Relaxed structures: P4/mbm Ta3B2(100) on P4/mmm TiAlN2(001) [rock salt (100)]

5 cells of Ta3B2(100) on 12 of TiAlN2(001), with [01-2] along [100]; the film is strained by +4.1% and −2.6% in the plane and −0.1% along its normal. The learned potential PET-MAD placed the film on the substrate, for up to three pairs of terminations. DFT then relaxed up to 6 Å on each side of the interface, with the rest of the substrate held and the rest of the film rigid, and the same atoms of each slab alone.

The interface (36 Al, 40 B, 72 N, 60 Ta and 36 Ti atoms), relaxed in r2SCAN+rVV10:
244
Lattice="-8.7701 0 0 -2.9234 -11.6935 0 0 0 38.4" pbc="T T F"
Ti -10.237 -10.233 7.416
Ti -7.313 -10.233 7.416
Ti -4.39 -10.233 7.416
N -8.775 -8.771 7.366
N -5.852 -8.771 7.366
N -2.928 -8.771 7.366
Ti -10.237 -7.31 7.416
Ti -7.313 -7.31 7.416
Ti -4.39 -7.31 7.416
N -8.775 -5.847 7.366
N -5.852 -5.847 7.366
N -2.928 -5.847 7.366
Ti -7.314 -4.386 7.416
Ti -4.39 -4.386 7.416
Ti -1.467 -4.386 7.416
N -8.775 -2.924 7.366
N -5.852 -2.924 7.366
N -2.928 -2.924 7.366
Ti -7.314 -1.463 7.416
Ti -4.39 -1.463 7.416
Ti -1.467 -1.463 7.416
N -5.852 -0.001 7.366
N -2.928 -0.001 7.366
N -0.005 -0.001 7.366
N -10.233 -10.232 9.423
N -7.31 -10.232 9.423
N -4.386 -10.232 9.423
Al -8.77 -8.77 9.423
Al -5.846 -8.77 9.423
Al -2.923 -8.77 9.423
N -10.233 -7.308 9.423
N -7.31 -7.308 9.423
N -4.386 -7.308 9.423
Al -8.77 -5.847 9.423
Al -5.846 -5.847 9.423
Al -2.923 -5.847 9.423
N -7.31 -4.385 9.423
N -4.386 -4.385 9.423
N -1.463 -4.385 9.423
Al -8.77 -2.923 9.423
Al -5.846 -2.923 9.423
Al -2.923 -2.923 9.423
N -7.31 -1.462 9.423
N -4.386 -1.462 9.423
N -1.463 -1.462 9.423
Al -5.846 0 9.423
Al -2.923 0 9.423
Al 0 0 9.423
Ti -10.232 -10.232 11.502
Ti -7.308 -10.232 11.502
Ti -4.385 -10.232 11.502
N -8.77 -8.77 11.502
N -5.847 -8.77 11.502
N -2.923 -8.77 11.502
Ti -10.232 -7.308 11.502
Ti -7.308 -7.308 11.502
Ti -4.385 -7.308 11.502
N -8.77 -5.847 11.502
N -5.847 -5.847 11.502
N -2.923 -5.847 11.502
Ti -7.308 -4.385 11.502
Ti -4.385 -4.385 11.502
Ti -1.462 -4.385 11.502
N -8.77 -2.923 11.502
N -5.847 -2.923 11.502
N -2.923 -2.923 11.502
Ti -7.308 -1.462 11.502
Ti -4.385 -1.462 11.502
Ti -1.462 -1.462 11.502
N -5.847 0 11.502
N -2.923 0 11.502
N 0 0 11.502
N -1.453 -4.381 13.549
Al -8.803 -11.687 13.603
N -4.403 -10.253 13.597
N -10.251 -10.232 13.579
N -7.316 -10.225 13.577
Al -8.805 -8.784 13.623
Al -5.831 -8.791 13.616
Al -2.908 -8.79 13.605
N -10.187 -7.317 13.584
N -7.282 -7.282 13.618
N -4.403 -7.293 13.564
Al -2.872 -5.88 13.572
Al -8.77 -5.824 13.625
Al -5.838 -5.842 13.585
N -7.269 -4.388 13.607
N -4.424 -4.389 13.597
Al -8.778 -2.909 13.614
Al -5.872 -2.914 13.612
Al -2.899 -2.908 13.601
N -7.319 -1.469 13.586
N -4.397 -1.487 13.587
N -1.473 -1.439 13.593
Al -2.929 -0.004 13.65
Al -2.946 -11.681 13.663
N -8.806 -11.69 15.527
N -2.927 -8.763 15.529
N -2.893 -5.865 15.476
N -5.851 -8.751 15.599
N -8.727 -5.815 15.601
Ti -4.316 -4.401 15.624
N -8.786 -2.916 15.558
N -2.931 -2.948 15.577
N -2.949 -11.682 15.694
N -8.764 -8.766 15.658
Ti -7.279 -7.312 15.664
Ti -4.279 -7.336 15.725
N -5.849 -2.943 15.741
Ti -4.441 -1.502 15.747
N -2.978 -0.016 15.653
Ti -7.389 -10.228 15.757
Ti -1.49 -4.419 15.803
Ti -7.345 -4.317 15.809
Ti -1.458 -1.543 15.828
Ti -7.31 -1.411 15.811
Ti -10.293 -10.187 15.869
Ti -4.445 -10.184 15.862
Ti -10.166 -7.299 15.896
N -5.812 -5.846 15.878
Al -3.126 -0.161 17.64
N -3.968 -7.169 17.713
N -1.629 -4.731 17.696
N -7.541 -10.443 17.761
N -4.694 -10.424 17.817
N -10.579 -10.018 17.811
N -9.508 -7.228 17.839
Al -5.86 -2.885 17.794
N -7.189 -1.283 17.846
N -1.505 -1.28 17.755
Al -11.601 -11.678 17.857
Al -5.401 -6.003 17.858
N -7.425 -4.016 17.887
N -4.449 -1.568 17.854
Al -8.949 -9.115 18.034
Al -8.637 -5.43 18.06
Al -1.902 -3.043 18.408
Al -2.409 -6.356 18.469
Al -4.305 -8.735 18.586
N -4.754 -4.383 18.609
N -6.882 -6.591 18.822
Al -5.727 -0.249 18.777
Al -8.127 -2.612 19.11
Al -6.504 -9.886 19.288
Ta -10.96 -9.628 19.946
Ta -4.115 -2.465 19.923
Ta -1.634 -0.17 19.933
Ta -8.75 -7.188 20.006
Ta -6.496 -4.771 19.96
B -3.957 -0.058 20.42
B -4.512 -9.491 20.531
B -2.261 -7.119 20.471
B -8.743 -4.794 20.479
B -6.354 -2.415 20.477
Ta -6.178 -7.613 20.776
Ta -3.829 -5.224 20.792
Ta -7.915 -0.553 20.939
Ta -8.532 -9.919 20.956
Ta -1.502 -2.905 20.951
B -3.078 -1.075 21.646
B -3.634 -10.466 21.719
B -10.139 -8.107 21.701
B -7.786 -5.79 21.704
B -5.434 -3.448 21.662
Ta -6.025 -10.28 22.125
Ta -3.715 -7.912 22.093
Ta -10.154 -5.59 22.114
Ta -7.796 -3.25 22.116
Ta -5.446 -0.909 22.095
Ta -5.717 -5.615 22.899
Ta -3.397 -3.274 22.939
Ta -10.399 -10.287 22.977
Ta -8.064 -7.941 22.95
Ta -1.046 -0.917 22.953
B -8.071 -10.428 23.397
B -5.74 -8.08 23.354
B -3.403 -5.748 23.36
B -1.064 -3.404 23.393
B -7.485 -1.07 23.391
Ta -4.124 -9.921 24.078
Ta -10.565 -7.596 24.072
Ta -8.22 -5.259 24.068
Ta -5.878 -2.919 24.063
Ta -3.541 -0.577 24.07
B -8.963 -9.416 24.721
B -6.624 -7.082 24.692
B -4.297 -4.749 24.685
B -1.958 -2.408 24.704
B -8.38 -0.066 24.717
Ta -6.623 -9.576 25.146
Ta -4.284 -7.237 25.146
Ta -1.946 -4.899 25.146
Ta -8.377 -2.56 25.146
Ta -6.038 -0.221 25.146
Ta -11.008 -9.579 26.044
Ta -8.67 -7.24 26.044
Ta -6.331 -4.901 26.044
Ta -3.992 -2.563 26.044
Ta -1.653 -0.224 26.044
B -4.588 -9.425 26.478
B -2.249 -7.086 26.478
B -8.68 -4.747 26.478
B -6.342 -2.408 26.478
B -4.003 -0.07 26.478
Ta -8.515 -9.933 27.12
Ta -6.176 -7.594 27.12
Ta -3.838 -5.255 27.12
Ta -1.499 -2.917 27.12
Ta -7.93 -0.578 27.12
B -3.69 -10.432 27.799
B -10.121 -8.093 27.799
B -7.783 -5.755 27.799
B -5.444 -3.416 27.799
B -3.105 -1.077 27.799
Ta -6.02 -10.283 28.244
Ta -3.681 -7.944 28.244
Ta -10.113 -5.606 28.244
Ta -7.774 -3.267 28.244
Ta -5.435 -0.928 28.244
Ta -10.424 -10.278 29.075
Ta -8.086 -7.94 29.075
Ta -5.747 -5.601 29.075
Ta -3.408 -3.262 29.075
Ta -1.069 -0.923 29.075
B -8.03 -10.5 29.476
B -5.691 -8.161 29.476
B -3.352 -5.823 29.476
B -1.014 -3.484 29.476
B -7.445 -1.145 29.476
Ta -4.108 -9.923 30.349
Ta -10.54 -7.584 30.349
Ta -8.201 -5.246 30.349
Ta -5.862 -2.907 30.349
Ta -3.524 -0.568 30.349
B -8.939 -9.513 30.664
B -6.6 -7.174 30.664
B -4.261 -4.836 30.664
B -1.922 -2.497 30.664
B -8.354 -0.158 30.664
Ta -6.739 -9.444 31.13
Ta -4.4 -7.105 31.13
Ta -2.061 -4.767 31.13
Ta -8.493 -2.428 31.13
Ta -6.154 -0.089 31.13

The strained slab of P4/mbm Ta3B2(100) alone (40 B and 60 Ta atoms), relaxed in r2SCAN+rVV10:
100
Lattice="-8.7701 0 0 -2.9234 -11.6935 0 0 0 25.6" pbc="T T F"
Ta -11.103 -9.467 7.259
Ta -8.764 -7.128 7.259
Ta -6.426 -4.789 7.259
Ta -4.087 -2.45 7.259
Ta -1.748 -0.112 7.259
B -4.514 -9.533 7.72
B -2.175 -7.195 7.72
B -8.607 -4.856 7.72
B -6.268 -2.517 7.719
B -3.929 -0.178 7.72
Ta -8.486 -9.937 8.042
Ta -6.148 -7.599 8.042
Ta -3.809 -5.26 8.042
Ta -1.47 -2.921 8.042
Ta -7.902 -0.582 8.042
B -3.637 -10.522 8.929
B -10.069 -8.183 8.929
B -7.73 -5.845 8.929
B -5.391 -3.506 8.929
B -3.053 -1.167 8.929
Ta -6.058 -10.25 9.307
Ta -3.719 -7.911 9.307
Ta -10.151 -5.572 9.307
Ta -7.812 -3.234 9.307
Ta -5.473 -0.895 9.307
Ta -10.401 -10.285 10.153
Ta -8.062 -7.947 10.153
Ta -5.723 -5.608 10.153
Ta -3.385 -3.269 10.153
Ta -1.046 -0.931 10.153
B -8.088 -10.407 10.585
B -5.749 -8.068 10.585
B -3.411 -5.729 10.585
B -1.072 -3.391 10.585
B -7.503 -1.052 10.585
Ta -4.137 -9.923 11.269
Ta -10.569 -7.584 11.269
Ta -8.23 -5.245 11.269
Ta -5.891 -2.907 11.269
Ta -3.553 -0.568 11.269
B -8.974 -9.416 11.914
B -6.635 -7.077 11.914
B -4.297 -4.739 11.914
B -1.958 -2.4 11.914
B -8.389 -0.061 11.914
Ta -6.629 -9.572 12.352
Ta -4.29 -7.234 12.352
Ta -1.952 -4.895 12.352
Ta -8.383 -2.556 12.352
Ta -6.045 -0.217 12.352
Ta -11.014 -9.575 13.25
Ta -8.676 -7.236 13.25
Ta -6.337 -4.898 13.25
Ta -3.998 -2.559 13.25
Ta -1.66 -0.22 13.25
B -4.594 -9.421 13.684
B -2.255 -7.082 13.684
B -8.686 -4.743 13.684
B -6.348 -2.405 13.684
B -4.009 -0.066 13.684
Ta -8.521 -9.929 14.326
Ta -6.183 -7.591 14.326
Ta -3.844 -5.252 14.326
Ta -1.505 -2.913 14.326
Ta -7.936 -0.574 14.326
B -3.696 -10.428 15.005
B -10.128 -8.089 15.005
B -7.789 -5.751 15.005
B -5.45 -3.412 15.005
B -3.111 -1.073 15.005
Ta -6.026 -10.279 15.45
Ta -3.687 -7.941 15.45
Ta -10.119 -5.602 15.45
Ta -7.78 -3.263 15.45
Ta -5.441 -0.924 15.45
Ta -10.43 -10.275 16.281
Ta -8.092 -7.936 16.281
Ta -5.753 -5.597 16.281
Ta -3.414 -3.259 16.281
Ta -1.076 -0.92 16.281
B -8.036 -10.496 16.681
B -5.697 -8.158 16.681
B -3.358 -5.819 16.681
B -1.02 -3.48 16.681
B -7.451 -1.142 16.681
Ta -4.114 -9.919 17.555
Ta -10.546 -7.581 17.555
Ta -8.207 -5.242 17.555
Ta -5.868 -2.903 17.555
Ta -3.53 -0.564 17.555
B -8.945 -9.509 17.869
B -6.606 -7.171 17.869
B -4.267 -4.832 17.869
B -1.929 -2.493 17.869
B -8.36 -0.155 17.869
Ta -6.745 -9.44 18.336
Ta -4.406 -7.102 18.336
Ta -2.067 -4.763 18.336
Ta -8.499 -2.424 18.336
Ta -6.16 -0.086 18.336

The interface (36 Al, 40 B, 72 N, 60 Ta and 36 Ti atoms), relaxed in r2SCAN+rVV10:
244
Lattice="-8.7701 0 0 -2.9234 -11.6935 0 0 0 38.4" pbc="T T F"
Al -8.77 -11.691 7.439
Al -5.847 -11.691 7.439
Al -2.924 -11.691 7.439
N -10.236 -10.231 7.353
N -7.313 -10.231 7.353
N -4.39 -10.231 7.353
Al -8.77 -8.768 7.439
Al -5.847 -8.768 7.439
Al -2.924 -8.768 7.439
N -10.236 -7.308 7.353
N -7.313 -7.308 7.353
N -4.39 -7.308 7.353
Al -8.77 -5.844 7.439
Al -5.847 -5.844 7.439
Al -2.924 -5.844 7.439
N -7.313 -4.385 7.353
N -4.39 -4.385 7.353
N -1.466 -4.385 7.353
Al -8.77 -2.921 7.439
Al -5.847 -2.921 7.439
Al -2.924 -2.921 7.439
N -7.313 -1.461 7.353
N -4.39 -1.461 7.353
N -1.466 -1.461 7.353
Ti -10.232 -10.232 9.511
Ti -7.309 -10.232 9.511
Ti -4.386 -10.232 9.511
N -8.771 -8.77 9.517
N -5.847 -8.77 9.517
N -2.924 -8.77 9.517
Ti -10.232 -7.309 9.511
Ti -7.309 -7.309 9.511
Ti -4.386 -7.309 9.511
N -8.771 -5.847 9.517
N -5.847 -5.847 9.517
N -2.924 -5.847 9.517
Ti -7.309 -4.385 9.511
Ti -4.386 -4.385 9.511
Ti -1.462 -4.385 9.511
N -8.771 -2.924 9.517
N -5.847 -2.924 9.517
N -2.924 -2.924 9.517
Ti -7.309 -1.462 9.511
Ti -4.386 -1.462 9.511
Ti -1.462 -1.462 9.511
N -5.847 0 9.517
N -2.924 0 9.517
N -0.001 0 9.517
N -10.232 -10.232 11.595
N -7.308 -10.232 11.595
N -4.385 -10.232 11.595
Al -8.77 -8.77 11.595
Al -5.847 -8.77 11.595
Al -2.923 -8.77 11.595
N -10.232 -7.308 11.595
N -7.308 -7.308 11.595
N -4.385 -7.308 11.595
Al -8.77 -5.847 11.595
Al -5.847 -5.847 11.595
Al -2.923 -5.847 11.595
N -7.308 -4.385 11.595
N -4.385 -4.385 11.595
N -1.462 -4.385 11.595
Al -8.77 -2.923 11.595
Al -5.847 -2.923 11.595
Al -2.923 -2.923 11.595
N -7.308 -1.462 11.595
N -4.385 -1.462 11.595
N -1.462 -1.462 11.595
Al -5.847 0 11.595
Al -2.923 0 11.595
Al 0 0 11.595
N -5.834 -11.685 13.679
Ti -10.224 -10.232 13.714
Ti -7.305 -10.219 13.714
Ti -4.359 -10.231 13.705
N -8.766 -8.775 13.665
N -5.838 -8.77 13.672
N -2.916 -8.768 13.66
Ti -10.23 -7.319 13.705
Ti -7.313 -7.315 13.707
Ti -4.384 -7.303 13.699
N -8.78 -5.855 13.662
N -5.851 -5.85 13.659
N -2.924 -5.851 13.654
Ti -7.317 -4.395 13.705
Ti -4.387 -4.387 13.695
Ti -1.474 -4.388 13.696
N -8.772 -2.927 13.666
N -5.852 -2.926 13.671
N -2.921 -2.922 13.656
Ti -7.313 -1.46 13.705
Ti -4.374 -1.461 13.71
Ti -1.451 -1.462 13.697
N -8.759 -0.002 13.659
N -5.838 0 13.684
N -4.381 -7.295 15.716
N -7.336 -4.427 15.741
N -4.403 -4.377 15.747
N -1.494 -4.394 15.719
N -4.352 -1.481 15.74
Al -8.761 -11.688 15.804
Al -5.772 -11.63 15.814
N -10.212 -10.234 15.799
N -7.269 -10.215 15.778
N -4.308 -10.235 15.766
Al -5.828 -8.717 15.837
N -10.229 -7.336 15.782
N -7.331 -7.305 15.788
Al -8.849 -5.869 15.839
Al -8.819 -2.931 15.828
Al -5.893 -2.931 15.834
N -7.306 -1.478 15.761
N -1.447 -1.458 15.781
Al -8.723 -8.8 15.921
Al -2.92 -8.736 15.862
Al -5.831 -5.884 15.87
Al -2.953 -5.839 15.855
Al -2.892 -2.955 15.854
Al -8.712 -0.053 15.918
N -5.717 -11.63 17.794
N -5.785 -8.714 17.775
N -2.982 -5.819 17.808
Ti -7.564 -4.438 17.81
N -8.811 -2.963 17.782
N -5.881 -3.003 17.808
Ti -4.316 -1.268 17.772
N -5.793 -0.028 17.752
Ti -4.364 -10.062 17.887
N -2.869 -8.767 17.863
Ti -10.372 -7.234 17.947
N -8.866 -5.899 17.851
N -5.867 -5.799 17.865
Ti -4.369 -4.392 17.884
N -2.977 -2.904 17.878
Ti -10.106 -10.361 17.989
N -8.716 -8.822 17.972
Ti -7.211 -7.365 18.026
Ti -1.415 -1.557 18.033
N -8.684 -0.072 17.99
Ti -7.199 -10.238 18.285
Ti -7.199 -1.588 18.316
Ti -4.442 -7.215 18.644
Ti -1.555 -4.344 18.623
Ta -4.914 -11.485 20.005
Ta -2.519 -9 20.043
Ta -8.815 -6.581 20.039
Ta -6.292 -4.463 20.004
Ta -4.029 -2.328 20.051
B -7.12 -11.428 20.408
B -4.73 -9.071 20.407
B -2.319 -6.723 20.396
B -8.681 -4.314 20.437
B -6.377 -2.029 20.471
Ta -8.626 -9.495 20.717
Ta -8.045 -0.179 20.722
Ta -6.293 -7.216 20.918
Ta -3.878 -4.906 20.947
Ta -1.508 -2.498 20.921
B -3.806 -10.08 21.665
B -10.187 -7.711 21.682
B -7.805 -5.319 21.686
B -5.538 -2.994 21.735
B -3.252 -0.713 21.677
Ta -6.189 -9.86 22.065
Ta -3.823 -7.502 22.094
Ta -1.445 -5.161 22.097
Ta -7.873 -2.824 22.098
Ta -5.597 -0.491 22.083
Ta -10.504 -9.889 22.907
Ta -8.16 -7.547 22.937
Ta -1.146 -0.519 22.927
Ta -5.812 -5.205 22.966
Ta -3.48 -2.864 22.96
B -8.193 -10.012 23.35
B -5.838 -7.684 23.38
B -3.486 -5.34 23.39
B -1.147 -2.999 23.379
B -7.601 -0.65 23.356
Ta -4.235 -9.53 24.043
Ta -1.887 -7.186 24.048
Ta -3.654 -0.17 24.045
Ta -8.311 -4.839 24.062
Ta -5.976 -2.501 24.067
B -11.407 -11.349 24.675
B -9.072 -9.02 24.673
B -6.727 -6.676 24.696
B -4.383 -4.333 24.709
B -2.048 -1.989 24.696
Ta -9.06 -11.508 25.132
Ta -6.721 -9.169 25.132
Ta -4.382 -6.83 25.132
Ta -2.044 -4.491 25.132
Ta -8.475 -2.153 25.132
Ta -4.675 -11.51 26.03
Ta -2.336 -9.172 26.03
Ta -8.768 -6.833 26.03
Ta -6.429 -4.494 26.03
Ta -4.09 -2.156 26.03
B -7.024 -11.356 26.463
B -4.685 -9.017 26.463
B -2.347 -6.679 26.463
B -8.778 -4.34 26.463
B -6.439 -2.001 26.463
Ta -8.613 -9.526 27.106
Ta -6.274 -7.187 27.106
Ta -3.936 -4.848 27.106
Ta -1.597 -2.51 27.106
Ta -8.028 -0.171 27.106
B -3.788 -10.025 27.785
B -10.22 -7.686 27.785
B -7.881 -5.347 27.785
B -5.542 -3.009 27.785
B -3.203 -0.67 27.785
Ta -6.118 -9.876 28.229
Ta -3.779 -7.537 28.229
Ta -1.44 -5.198 28.229
Ta -7.872 -2.86 28.229
Ta -5.533 -0.521 28.229
Ta -10.522 -9.871 29.061
Ta -8.184 -7.533 29.061
Ta -5.845 -5.194 29.061
Ta -3.506 -2.855 29.061
Ta -1.167 -0.516 29.061
B -8.128 -10.093 29.461
B -5.789 -7.754 29.461
B -3.45 -5.416 29.461
B -1.112 -3.077 29.461
B -7.543 -0.738 29.461
Ta -4.206 -9.516 30.334
Ta -1.867 -7.177 30.334
Ta -8.299 -4.838 30.334
Ta -5.96 -2.5 30.334
Ta -3.622 -0.161 30.334
B -11.375 -11.445 30.649
B -9.037 -9.106 30.649
B -6.698 -6.767 30.649
B -4.359 -4.429 30.649
B -2.02 -2.09 30.649
Ta -9.175 -11.376 31.116
Ta -6.837 -9.037 31.116
Ta -4.498 -6.698 31.116
Ta -2.159 -4.36 31.116
Ta -8.591 -2.021 31.116

The interface (36 Al, 40 B, 72 N, 60 Ta and 36 Ti atoms), relaxed in r2SCAN+rVV10:
244
Lattice="-8.7701 0 0 -2.9234 -11.6935 0 0 0 38.4" pbc="T T F"
N -10.236 -10.231 7.243
N -7.313 -10.231 7.243
N -4.39 -10.231 7.243
N -10.236 -7.308 7.243
N -7.313 -7.308 7.243
N -4.39 -7.308 7.243
N -7.313 -4.385 7.243
N -4.39 -4.385 7.243
N -1.466 -4.385 7.243
N -7.313 -1.461 7.243
N -4.39 -1.461 7.243
N -1.466 -1.461 7.243
Al -8.77 -11.691 7.33
Al -5.847 -11.691 7.33
Al -2.924 -11.691 7.33
Al -8.77 -8.768 7.33
Al -5.847 -8.768 7.33
Al -2.924 -8.768 7.33
Al -8.77 -5.844 7.33
Al -5.847 -5.844 7.33
Al -2.924 -5.844 7.33
Al -8.77 -2.921 7.33
Al -5.847 -2.921 7.33
Al -2.924 -2.921 7.33
Ti -10.232 -10.232 9.402
Ti -7.309 -10.232 9.402
Ti -4.386 -10.232 9.402
N -8.771 -8.77 9.408
N -5.847 -8.77 9.408
N -2.924 -8.77 9.408
Ti -10.232 -7.309 9.402
Ti -7.309 -7.309 9.402
Ti -4.386 -7.309 9.402
N -8.771 -5.847 9.408
N -5.847 -5.847 9.408
N -2.924 -5.847 9.408
Ti -7.309 -4.385 9.402
Ti -4.386 -4.385 9.402
Ti -1.462 -4.385 9.402
N -8.771 -2.924 9.408
N -5.847 -2.924 9.408
N -2.924 -2.924 9.408
Ti -7.309 -1.462 9.402
Ti -4.386 -1.462 9.402
Ti -1.462 -1.462 9.402
N -5.847 0 9.408
N -2.924 0 9.408
N -0.001 0 9.408
N -10.232 -10.232 11.486
N -7.308 -10.232 11.486
N -4.385 -10.232 11.486
Al -8.77 -8.77 11.486
Al -5.847 -8.77 11.486
Al -2.923 -8.77 11.486
N -10.232 -7.308 11.486
N -7.308 -7.308 11.486
N -4.385 -7.308 11.486
Al -8.77 -5.847 11.486
Al -5.847 -5.847 11.486
Al -2.923 -5.847 11.486
N -7.308 -4.385 11.486
N -4.385 -4.385 11.486
N -1.462 -4.385 11.486
Al -8.77 -2.923 11.486
Al -5.847 -2.923 11.486
Al -2.923 -2.923 11.486
N -7.308 -1.462 11.486
N -4.385 -1.462 11.486
N -1.462 -1.462 11.486
Al -5.847 0 11.486
Al -2.923 0 11.486
Al 0 0 11.486
Ti -10.231 -10.238 13.599
Ti -7.315 -10.221 13.586
Ti -4.362 -10.22 13.585
N -8.772 -8.769 13.558
N -5.843 -8.777 13.555
N -2.917 -8.772 13.558
Ti -10.232 -7.317 13.59
Ti -7.307 -7.315 13.59
Ti -4.389 -7.321 13.591
N -8.773 -5.847 13.557
N -5.852 -5.847 13.561
N -2.927 -5.849 13.569
Ti -7.317 -4.372 13.595
Ti -4.385 -4.383 13.596
Ti -1.466 -4.375 13.604
N -8.769 -2.927 13.554
N -5.851 -2.927 13.558
N -2.926 -2.921 13.555
Ti -7.314 -1.464 13.612
Ti -4.4 -1.482 13.59
Ti -1.437 -1.488 13.579
N -8.77 -0.003 13.557
N -5.841 -0.006 13.566
N -2.914 -0.01 13.556
N -7.271 -10.253 15.644
N -10.212 -10.228 15.635
N -7.316 -7.315 15.623
N -4.384 -7.344 15.642
N -4.405 -4.395 15.621
N -1.462 -1.459 15.649
Al -2.874 -0.045 15.57
Al -8.755 -11.655 15.733
N -4.386 -10.256 15.693
Al -5.866 -8.777 15.725
Al -8.774 -8.747 15.725
N -10.238 -7.297 15.662
Al -8.751 -5.871 15.729
Al -5.872 -5.854 15.711
Al -3.005 -5.851 15.716
N -7.331 -4.378 15.661
N -1.459 -4.382 15.664
N -7.3 -1.482 15.675
N -4.367 -1.446 15.694
Al -2.947 -11.683 15.773
Al -2.86 -8.806 15.772
Al -5.82 -2.974 15.777
Al -8.806 -2.887 15.815
Al -2.948 -2.889 15.767
N -8.705 -11.652 17.745
Ti -7.315 -10.176 17.724
N -8.718 -8.756 17.7
N -5.855 -8.806 17.725
Ti -4.541 -7.311 17.72
N -5.892 -5.897 17.695
N -8.792 -5.821 17.735
Ti -1.737 -4.414 17.712
N -2.944 -2.935 17.736
Ti -7.286 -1.236 17.744
N -11.671 -11.686 17.751
N -2.867 -8.743 17.78
Ti -10.117 -7.314 17.808
N -3.023 -5.908 17.756
Ti -7.263 -4.498 17.77
N -5.88 -2.963 17.78
Ti -4.199 -10.24 17.929
N -8.705 -2.992 17.944
Ti -4.394 -1.652 17.946
Ti -10.125 -10.144 18.411
Ti -7.334 -7.331 18.368
Ti -4.485 -4.5 18.5
Ti -1.228 -1.711 18.712
N -5.91 -11.5 18.923
Ta -5.688 -9.464 19.848
Ta -3.046 -7.216 19.792
Ta -9.192 -4.929 19.783
Ta -7.045 -2.681 19.799
Ta -4.986 -0.013 19.857
B -2.179 -3.033 20.603
B -8.775 -0.918 20.601
B -9.469 -10.165 20.665
B -7.021 -7.727 20.668
B -4.529 -5.361 20.67
Ta -2.362 -0.496 20.936
Ta -2.985 -9.831 21.018
Ta -9.344 -7.543 20.999
Ta -6.89 -5.18 21.034
Ta -4.573 -2.814 21.047
Ta -4.916 -7.512 21.84
Ta -2.52 -5.177 21.813
Ta -7.346 -9.886 21.93
Ta -8.992 -2.92 21.888
Ta -6.742 -0.609 21.888
B -4.985 -10.044 22.262
B -2.598 -7.712 22.265
B -8.982 -5.382 22.269
B -6.641 -3.038 22.272
B -4.365 -0.681 22.264
Ta -9.819 -9.53 22.944
Ta -0.436 -0.177 22.917
Ta -7.434 -7.182 22.954
Ta -5.053 -4.834 22.964
Ta -2.74 -2.51 22.951
B -8.197 -11.384 23.625
B -5.841 -9.023 23.615
B -3.478 -6.688 23.593
B -1.139 -4.357 23.614
B -7.586 -2.027 23.629
Ta -5.837 -11.525 24.047
Ta -3.506 -9.185 24.043
Ta -9.916 -6.849 24.049
Ta -7.56 -4.523 24.066
Ta -5.237 -2.173 24.066
Ta -10.222 -11.532 24.937
Ta -7.882 -9.194 24.937
Ta -5.526 -6.856 24.93
Ta -3.182 -4.515 24.934
Ta -0.853 -2.176 24.932
B -3.786 -11.376 25.366
B -10.218 -9.037 25.366
B -7.879 -6.698 25.366
B -5.54 -4.36 25.366
B -3.201 -2.021 25.366
Ta -5.381 -9.537 26.032
Ta -3.043 -7.198 26.032
Ta -9.474 -4.86 26.032
Ta -7.135 -2.521 26.032
Ta -4.797 -0.182 26.032
B -9.314 -10.046 26.68
B -6.975 -7.707 26.68
B -4.637 -5.368 26.68
B -2.298 -3.03 26.68
B -8.729 -0.691 26.68
Ta -2.906 -9.874 27.126
Ta -9.337 -7.536 27.126
Ta -6.998 -5.197 27.126
Ta -4.66 -2.858 27.126
Ta -2.321 -0.52 27.126
Ta -7.266 -9.899 28.003
Ta -4.927 -7.56 28.003
Ta -2.588 -5.221 28.003
Ta -9.02 -2.883 28.003
Ta -6.681 -0.544 28.003
B -4.93 -10.044 28.491
B -2.592 -7.705 28.491
B -9.023 -5.366 28.491
B -6.684 -3.028 28.491
B -4.346 -0.689 28.491
Ta -9.759 -9.539 29.062
Ta -7.42 -7.2 29.062
Ta -5.082 -4.862 29.062
Ta -2.743 -2.523 29.062
Ta -0.404 -0.184 29.062
B -8.189 -11.335 29.747
B -5.85 -8.997 29.747
B -3.511 -6.658 29.747
B -1.173 -4.319 29.747
B -7.604 -1.981 29.747
Ta -5.851 -11.526 30.27
Ta -3.512 -9.187 30.27
Ta -9.944 -6.849 30.27
Ta -7.605 -4.51 30.27
Ta -5.266 -2.171 30.27
Ta -10.231 -11.426 31.022
Ta -7.893 -9.087 31.022
Ta -5.554 -6.748 31.022
Ta -3.215 -4.41 31.022
Ta -0.876 -2.071 31.022
B -3.723 -11.405 31.223
B -10.154 -9.066 31.223
B -7.815 -6.727 31.223
B -5.476 -4.389 31.223
B -3.138 -2.05 31.223
